Relaxed structures: Fm-3m Pt(111) on Pmmn Ag3Sn(100)

19 cells of Pt(111) on 4 of Ag3Sn(100), with [2-53] along [01-2]; the film is strained by −0.7% and −1.7% in the plane and +1.8% along its normal. The learned potential PET-MAD placed the film on the substrate, for up to three pairs of terminations. DFT then relaxed up to 6 Å on each side of the interface, with the rest of the substrate held and the rest of the film rigid, and the same atoms of each slab alone.

The interface (Ag60Pt114Sn20), relaxed in r2SCAN+rVV10:
194
Lattice="10.3303 6.0215 0 -10.3303 6.0215 0 0 0 38.4" pbc="T T F"
Sn -9.432 6.025 7.323
Sn -4.267 6.025 7.323
Sn 0.898 6.025 7.323
Sn 6.064 6.025 7.323
Ag -1.718 1.488 7.58
Ag -4.262 3.01 7.565
Ag 0.903 3.01 7.565
Ag -6.883 4.535 7.58
Ag -1.718 4.535 7.58
Ag 3.447 4.535 7.58
Ag -6.883 7.51 7.58
Ag -1.718 7.51 7.58
Ag 3.447 7.51 7.58
Ag -4.262 9.031 7.565
Ag 0.903 9.031 7.565
Ag -1.718 10.557 7.58
Ag 1.71 1.463 9.921
Sn -0.892 3.013 9.94
Sn 4.273 3.013 9.94
Ag -3.458 4.561 9.921
Ag 1.707 4.561 9.921
Ag 6.872 4.561 9.921
Ag -6.019 6.023 9.928
Ag -0.854 6.023 9.928
Ag 4.311 6.023 9.928
Ag 9.476 6.023 9.928
Ag -3.455 7.484 9.921
Ag 1.71 7.484 9.921
Ag 6.875 7.484 9.921
Sn -0.892 9.035 9.94
Sn 4.273 9.035 9.94
Ag 1.707 10.582 9.921
Ag -1.74 1.506 12.329
Ag -4.271 3.011 12.329
Ag 0.894 3.011 12.329
Ag -6.906 4.516 12.329
Ag -1.74 4.516 12.329
Ag 3.425 4.516 12.329
Sn -9.462 6.021 12.329
Sn -4.296 6.021 12.329
Sn 0.869 6.021 12.329
Sn 6.034 6.021 12.329
Ag -6.906 7.527 12.329
Ag -1.74 7.528 12.329
Ag 3.425 7.527 12.329
Ag -4.271 9.032 12.329
Ag 0.894 9.032 12.329
Ag -1.74 10.537 12.329
Ag 1.719 1.442 14.699
Sn -0.921 3.006 14.691
Sn 4.293 2.968 14.676
Ag 1.739 4.521 14.718
Ag -3.399 4.595 14.724
Ag 6.872 4.562 14.706
Ag -6.042 6.026 14.704
Ag -0.86 6.011 14.746
Ag 9.435 6.041 14.723
Ag -3.432 7.532 14.711
Ag 1.74 7.488 14.721
Ag 6.891 7.477 14.717
Sn -0.856 9.029 14.652
Sn 4.302 9.059 14.662
Ag 4.253 6.019 14.786
Ag 1.75 10.553 14.767
Ag 0.785 2.922 16.948
Ag -4.23 3.065 16.942
Ag -1.734 7.59 16.993
Ag 0.828 8.909 17.038
Ag -4.278 9.1 17.04
Ag -1.743 10.519 16.964
Ag -1.787 1.489 17.105
Ag 3.454 4.209 17.059
Ag -1.645 4.495 17.111
Ag -6.765 4.609 17.066
Ag -6.999 7.412 17.057
Ag 3.434 7.799 17.064
Sn -9.542 5.833 17.287
Sn 1.143 5.928 17.279
Sn -4.162 6.143 17.268
Sn 5.828 6.09 17.296
Pt 5.395 4.545 19.441
Pt 1.605 7.462 19.438
Pt -0.592 0.473 19.485
Pt 3.781 2.394 19.528
Pt -1.664 2.988 19.5
Pt 2.654 4.912 19.53
Pt -0.07 5.196 19.486
Pt -2.75 5.52 19.485
Pt -5.509 5.828 19.489
Pt -8.157 6.186 19.492
Pt 7.066 6.815 19.505
Pt 4.342 7.102 19.521
Pt -3.823 8.033 19.495
Pt 3.225 9.606 19.538
Pt 0.496 9.997 19.502
Pt 1.067 2.679 19.586
Pt -4.387 3.316 19.592
Pt -1.096 7.767 19.578
Pt -2.229 10.256 19.572
Pt -1.839 1.415 21.847
Pt 6.851 5.218 21.846
Pt 4.142 5.525 21.835
Pt 1.413 5.861 21.836
Pt -1.301 6.165 21.85
Pt -4.019 6.481 21.841
Pt -6.734 6.809 21.843
Pt 3.051 8.059 21.846
Pt 0.346 8.394 21.85
Pt -5.097 9.024 21.835
Pt 1.967 10.61 21.841
Pt 0.875 1.093 21.865
Pt 2.512 3.321 21.877
Pt -0.213 3.637 21.861
Pt -2.923 3.949 21.862
Pt -5.655 4.27 21.869
Pt 5.77 7.746 21.877
Pt -2.389 8.695 21.879
Pt -0.753 10.924 21.855
Pt 3.977 3.96 24.143
Pt -1.465 4.596 24.143
Pt -4.186 4.912 24.148
Pt -6.905 5.234 24.143
Pt 8.32 5.861 24.146
Pt 5.6 6.174 24.146
Pt 2.885 6.492 24.143
Pt 0.167 6.812 24.147
Pt -5.271 7.445 24.148
Pt 1.801 9.031 24.143
Pt -3.64 9.664 24.146
Pt 0.709 11.562 24.146
Pt 2.341 1.741 24.153
Pt -0.378 2.056 24.156
Pt -3.095 2.374 24.154
Pt 1.255 4.282 24.15
Pt -2.555 7.124 24.153
Pt 4.512 8.712 24.156
Pt -0.918 9.345 24.151
Pt -0.551 0.475 26.43
Pt 3.799 2.376 26.43
Pt 1.08 2.693 26.43
Pt -1.638 3.01 26.43
Pt -4.357 3.327 26.43
Pt 5.43 4.595 26.43
Pt 2.712 4.912 26.43
Pt -0.007 5.229 26.43
Pt -2.726 5.546 26.43
Pt -5.444 5.863 26.43
Pt -8.162 6.179 26.43
Pt 7.061 6.813 26.43
Pt 4.343 7.13 26.43
Pt 1.624 7.447 26.43
Pt -1.094 7.764 26.43
Pt -3.813 8.081 26.43
Pt 3.255 9.666 26.43
Pt 0.537 9.982 26.43
Pt -2.182 10.3 26.43
Pt 0.897 1.108 28.721
Pt -1.821 1.425 28.721
Pt 2.528 3.326 28.721
Pt -0.19 3.643 28.721
Pt -2.909 3.96 28.721
Pt -5.627 4.277 28.721
Pt 6.878 5.228 28.721
Pt 4.159 5.545 28.721
Pt 1.441 5.862 28.721
Pt -1.278 6.179 28.721
Pt -3.996 6.496 28.721
Pt -6.715 6.813 28.721
Pt 5.79 7.763 28.721
Pt 3.072 8.08 28.721
Pt 0.354 8.397 28.721
Pt -2.365 8.714 28.721
Pt -5.083 9.031 28.721
Pt 1.985 10.616 28.721
Pt -0.734 10.932 28.721
Pt 2.346 1.743 31.052
Pt -0.373 2.06 31.052
Pt -3.091 2.377 31.052
Pt 3.977 3.962 31.052
Pt 1.259 4.279 31.052
Pt -1.46 4.596 31.052
Pt -4.178 4.913 31.052
Pt -6.897 5.23 31.052
Pt 8.327 5.863 31.052
Pt 5.608 6.18 31.052
Pt 2.89 6.497 31.052
Pt 0.171 6.814 31.052
Pt -2.547 7.131 31.052
Pt -5.266 7.448 31.052
Pt 4.521 8.716 31.052
Pt 1.802 9.033 31.052
Pt -0.916 9.35 31.052
Pt -3.635 9.666 31.052
Pt 0.715 11.568 31.052

The strained slab of Fm-3m Pt(111) alone (Pt114), relaxed in r2SCAN+rVV10:
114
Lattice="10.3303 6.0215 0 -10.3303 6.0215 0 0 0 25.6" pbc="T T F"
Pt -0.549 0.521 7.036
Pt 3.801 2.424 7.036
Pt 1.083 2.74 7.036
Pt -1.636 3.056 7.038
Pt -4.355 3.375 7.034
Pt 5.432 4.643 7.035
Pt 2.714 4.959 7.036
Pt -0.004 5.276 7.038
Pt -2.722 5.593 7.039
Pt -5.443 5.909 7.036
Pt -8.16 6.227 7.034
Pt 7.062 6.861 7.036
Pt 4.345 7.178 7.035
Pt 1.627 7.495 7.036
Pt -1.093 7.812 7.036
Pt -3.811 8.129 7.036
Pt 3.258 9.714 7.033
Pt 0.54 10.03 7.035
Pt -2.18 10.347 7.034
Pt 0.894 1.127 9.366
Pt -1.825 1.444 9.367
Pt 2.526 3.346 9.367
Pt -0.192 3.663 9.367
Pt -2.911 3.981 9.367
Pt -5.63 4.297 9.365
Pt 6.875 5.248 9.366
Pt 4.157 5.566 9.367
Pt 1.44 5.882 9.367
Pt -1.281 6.199 9.366
Pt -4 6.516 9.367
Pt -6.718 6.832 9.367
Pt 5.789 7.784 9.366
Pt 3.07 8.101 9.366
Pt 0.35 8.418 9.366
Pt -2.368 8.735 9.367
Pt -5.086 9.052 9.367
Pt 1.982 10.635 9.365
Pt -0.738 10.952 9.366
Pt 2.34 1.741 11.656
Pt -0.379 2.058 11.656
Pt -3.097 2.376 11.657
Pt 3.97 3.961 11.657
Pt 1.252 4.277 11.657
Pt -1.466 4.595 11.657
Pt -4.185 4.911 11.656
Pt -6.904 5.227 11.655
Pt 8.321 5.863 11.657
Pt 5.601 6.179 11.657
Pt 2.883 6.495 11.657
Pt 0.164 6.813 11.655
Pt -2.554 7.13 11.656
Pt -5.272 7.446 11.657
Pt 4.515 8.714 11.655
Pt 1.797 9.031 11.656
Pt -0.922 9.348 11.655
Pt -3.64 9.666 11.657
Pt 0.709 11.566 11.655
Pt -0.558 0.467 13.944
Pt 3.792 2.369 13.944
Pt 1.073 2.686 13.944
Pt -1.645 3.003 13.944
Pt -4.364 3.32 13.944
Pt 5.423 4.587 13.944
Pt 2.704 4.904 13.944
Pt -0.014 5.221 13.944
Pt -2.733 5.538 13.944
Pt -5.451 5.855 13.944
Pt -8.17 6.172 13.944
Pt 7.054 6.806 13.944
Pt 4.335 7.123 13.944
Pt 1.617 7.44 13.944
Pt -1.102 7.756 13.944
Pt -3.82 8.073 13.944
Pt 3.248 9.658 13.944
Pt 0.529 9.975 13.944
Pt -2.189 10.292 13.944
Pt 0.89 1.1 16.235
Pt -1.829 1.417 16.235
Pt 2.521 3.319 16.235
Pt -0.197 3.636 16.235
Pt -2.916 3.953 16.235
Pt -5.634 4.27 16.235
Pt 6.871 5.22 16.235
Pt 4.152 5.537 16.235
Pt 1.434 5.854 16.235
Pt -1.285 6.171 16.235
Pt -4.003 6.488 16.235
Pt -6.722 6.805 16.235
Pt 5.783 7.756 16.235
Pt 3.065 8.073 16.235
Pt 0.346 8.39 16.235
Pt -2.372 8.707 16.235
Pt -5.091 9.023 16.235
Pt 1.977 10.608 16.235
Pt -0.741 10.925 16.235
Pt 2.339 1.736 18.567
Pt -0.38 2.053 18.567
Pt -3.098 2.37 18.567
Pt 3.97 3.954 18.567
Pt 1.251 4.271 18.567
Pt -1.467 4.588 18.567
Pt -4.186 4.905 18.567
Pt -6.904 5.222 18.567
Pt 8.319 5.856 18.567
Pt 5.601 6.173 18.567
Pt 2.882 6.49 18.567
Pt 0.164 6.807 18.567
Pt -2.554 7.123 18.567
Pt -5.273 7.441 18.567
Pt 4.514 8.708 18.567
Pt 1.795 9.025 18.567
Pt -0.923 9.342 18.567
Pt -3.642 9.659 18.567
Pt 0.708 11.56 18.567
